Relaxed point defects in MgZn3S4 (P-43m)

Each is one defect in a periodic cell, named by the atoms that it adds and removes. Nearby atoms may have rearranged, and its site needn't be the most stable one. Unless it was free, the lattice is the bulk crystal's, which may come from another functional.

Na in place of one Zn atom (Mg6NaS24Zn17, charge +2, atomic moments summing to 0.7 μB), relaxed in r2SCAN:
48
Lattice="-5.4582 -5.4582 5.4582 -5.4582 5.4582 5.4582 -5.4582 0 -10.9164" pbc="T T T"
S -9.503 4.057 -6.829
S -7.195 1.105 -6.576
Zn -8.286 -2.506 -5.549
Mg -10.807 -0.037 -5.547
Mg -5.557 -0.114 -5.334
Zn -8.307 2.677 -5.336
S -10.152 -3.462 -4.405
S -11.719 -2.029 -4.376
S -6.956 -1.483 -3.952
S -9.621 1.344 -3.951
Zn -2.808 -0.104 -2.869
Zn -8.121 0.084 -2.687
Zn -10.984 2.743 -2.723
Zn -13.937 0.321 -2.4
Na -10.839 -2.815 -1.966
S -4.06 -1.415 -1.407
S -6.783 1.488 -1.42
S -6.859 -4.09 -1.348
S -12.36 1.48 -1.288
S -9.598 4.02 -1.335
S -9.247 -1.069 -1.056
Mg -0.13 0.005 -0.121
Mg -5.418 0.047 -0.044
Zn -8.178 2.673 0.012
Zn -8.131 -2.735 0.082
Mg -10.962 0.12 0.14
S -9.56 -4.072 1.323
S -4.012 1.491 1.295
S -6.837 4.019 1.343
S -12.345 -1.415 1.397
S -1.377 -1.375 1.373
S -6.798 -1.344 1.382
S -9.482 1.433 1.477
Zn -5.461 -2.775 2.608
Zn -2.752 0.062 2.573
Zn -10.825 -2.706 2.708
Zn -8.109 0.032 2.742
Zn -5.431 2.732 2.675
Zn -10.922 2.702 2.778
Zn -13.38 -0.35 3.101
S -6.885 -4.172 3.792
S -4.084 -1.357 3.819
S -9.425 -1.385 4.033
S -6.772 1.406 4.065
Zn -8.093 -2.856 5.237
Zn -8.113 2.758 5.404
Mg -10.852 -0.06 5.462
S -9.441 1.377 6.78

Na in place of one Zn atom (Mg12NaS48Zn35, charge -1), relaxed in r2SCAN:
96
Lattice="5.4582 10.9164 5.4582 5.4582 5.4582 -10.9164 -5.4582 10.9164 -5.4582" pbc="T T T"
Zn 2.72 10.919 -13.64
Zn -0.003 13.663 -13.645
S 4.048 12.327 -12.324
S 1.405 14.984 -12.321
Mg 5.44 10.921 -10.932
Zn 2.72 13.646 -10.926
Mg -0.022 16.35 -10.908
Zn 2.756 19.128 -10.909
Mg 5.456 21.836 -10.915
S 3.92 9.64 -9.648
S 1.365 12.347 -9.538
S -1.415 14.964 -9.496
S 4.064 14.965 -9.52
S 1.402 17.765 -9.533
S 6.847 17.753 -9.514
S 4.086 20.442 -9.493
Na 5.458 8.183 -8.179
Zn -2.712 10.921 -8.192
Zn 2.692 10.928 -8.225
Zn 5.456 13.617 -8.194
Zn -0.001 13.656 -8.198
Zn 2.727 16.373 -8.203
Zn 8.191 16.366 -8.182
Zn 5.453 19.095 -8.19
Zn 2.73 21.839 -8.19
S 1.393 9.511 -6.86
S -1.354 12.304 -6.888
S 4.046 12.302 -6.86
S 1.399 14.979 -6.865
S 6.847 14.962 -6.863
S 4.065 17.753 -6.862
S 1.393 20.431 -6.864
S 6.821 20.437 -6.886
S 4.055 23.238 -6.852
S 9.506 17.758 -6.846
S 3.913 6.713 -6.731
S 7.001 9.655 -6.731
Zn -2.723 8.186 -5.465
Mg 0.004 10.904 -5.469
Zn -2.7 13.604 -5.473
Zn 2.722 13.634 -5.473
Zn 8.192 13.644 -5.454
Mg -0.002 16.367 -5.467
Mg 5.454 16.355 -5.455
Zn 2.738 19.101 -5.475
Zn 8.155 19.125 -5.471
Mg 5.457 21.834 -5.464
Zn 2.718 2.73 -5.447
Mg -0.011 5.453 -5.441
Zn 2.694 8.143 -5.446
Mg 5.471 10.926 -5.448
S -3.927 12.178 -4.193
S -1.359 9.483 -4.076
S 4.045 9.512 -4.074
S 1.394 12.309 -4.064
S -1.389 14.978 -4.071
S 4.043 14.962 -4.061
S 9.504 14.981 -4.057
S 1.403 17.77 -4.082
S 6.843 17.753 -4.071
S 4.064 20.426 -4.071
S 1.362 6.838 -4.02
S 6.849 12.333 -4.041
Zn 5.456 8.183 -2.758
Zn -2.698 10.893 -2.768
Zn -0.008 2.721 -2.703
Zn 2.715 5.447 -2.72
Zn -0.006 8.177 -2.719
Zn 2.721 10.898 -2.741
Zn -0.013 13.64 -2.732
Zn 5.429 13.63 -2.72
Zn 8.141 16.341 -2.692
Zn -2.691 16.395 -2.705
Zn 2.722 16.372 -2.734
Zn 0.023 19.113 -2.746
Zn 5.469 19.093 -2.737
S 1.402 4.046 -1.387
S 4.067 6.853 -1.407
S 1.395 9.51 -1.397
S -1.389 12.302 -1.396
S 4.032 12.302 -1.393
S 6.797 14.934 -1.375
S 1.394 14.974 -1.398
S -1.353 17.813 -1.396
S 4.06 17.76 -1.404
S 1.423 20.42 -1.431
Zn 2.732 8.18 -0.005
Mg -0.004 10.906 -0.006
Mg 5.456 10.916 -0.009
Zn 2.714 13.641 0.011
Mg 0.017 21.804 -0.017
S 1.41 6.847 1.387
S 4.066 9.516 1.388
S 6.843 12.306 1.403
S 4.05 14.964 1.408
S 1.395 17.779 1.396

Na in place of one Zn atom (Mg12NaS48Zn35, charge +1), relaxed in r2SCAN:
96
Lattice="5.4582 10.9164 5.4582 5.4582 5.4582 -10.9164 -5.4582 10.9164 -5.4582" pbc="T T T"
Zn 2.988 16.088 -13.303
S 1.344 14.957 -12.267
S 4.022 17.834 -12.33
S 4.015 12.284 -12.234
Zn 2.715 13.641 -10.854
Mg 5.43 16.417 -10.919
Mg -0.046 16.341 -10.828
Zn 2.798 19.213 -10.801
S 6.263 7.46 -9.922
S 4.674 8.869 -9.855
S 1.346 12.322 -9.491
S -1.409 14.92 -9.492
S 4.037 15.005 -9.524
S 1.407 17.803 -9.546
S 6.808 17.798 -9.546
S 6.856 23.237 -9.513
S 4.161 20.477 -9.42
Zn -2.741 10.952 -8.206
Zn 5.46 13.669 -8.232
Zn 2.716 16.414 -8.179
Zn 8.184 21.832 -8.188
Zn 2.746 21.873 -8.183
Zn 5.432 24.565 -8.233
Zn -0.058 13.668 -8.116
Zn 5.508 19.112 -8.12
Zn 2.429 11.251 -7.825
Na 5.584 8.112 -7.489
S 1.358 9.526 -6.853
S 1.389 14.999 -6.853
S 6.836 14.971 -6.884
S 1.405 20.459 -6.889
S 4.091 23.252 -6.85
S -1.456 12.323 -6.795
S 4.096 12.361 -6.811
S 4.063 17.781 -6.844
S 6.934 20.424 -6.788
S 3.784 6.621 -6.608
S 7.141 9.837 -6.602
Zn -2.785 13.854 -5.632
Mg 10.777 16.387 -5.585
Zn 8.252 18.913 -5.609
Zn 8.193 13.671 -5.463
Mg -0.013 16.411 -5.47
Mg 5.463 16.377 -5.463
Zn 2.716 19.125 -5.483
Mg 5.457 21.81 -5.468
Zn 2.669 8.195 -5.393
Mg -0.051 10.922 -5.412
Mg 5.505 11.001 -5.355
Zn 2.718 13.718 -5.42
S 4.042 9.547 -4.074
S 1.382 12.327 -4.08
S -1.445 15.012 -4.105
S 9.512 15.024 -4.057
S 1.392 17.809 -4.079
S 6.876 17.788 -4.083
S 4.037 20.459 -4.074
S 1.295 6.915 -4.037
S -1.431 9.496 -4.039
S 6.879 12.409 -3.992
S 4.052 15.015 -4.044
Zn 2.761 5.546 -2.859
Zn 5.466 8.222 -2.753
Zn -0.022 13.686 -2.796
Zn 5.433 19.113 -2.792
Zn 0.04 19.179 -2.751
Zn 2.697 10.918 -2.73
Zn 5.401 13.654 -2.696
Zn 8.101 16.33 -2.71
Zn 2.702 16.413 -2.736
Zn -2.644 16.491 -2.718
Zn -0.042 8.159 -2.644
S 1.391 4.156 -1.636
S 4.064 6.871 -1.455
S 1.354 9.537 -1.392
S 4.005 12.312 -1.398
S 6.781 14.944 -1.373
S 1.354 15 -1.438
S 4.054 17.807 -1.418
S -1.318 17.886 -1.396
S 1.414 20.494 -1.376
Mg 0.103 5.426 -0.081
Zn 2.714 8.167 -0.052
Mg 5.437 10.914 -0.046
Zn 8.175 13.65 -0.029
Zn 2.676 13.667 -0.034
Mg -0.009 16.4 -0.01
Mg 5.436 16.4 -0.013
Zn 2.69 19.089 -0.02
S 4.056 9.482 1.321
S 6.851 12.294 1.344
S 4.007 15.005 1.346
S 1.391 6.853 1.379
Zn 2.652 10.83 2.581
Zn 5.436 13.653 2.602
S 4.019 12.223 3.805
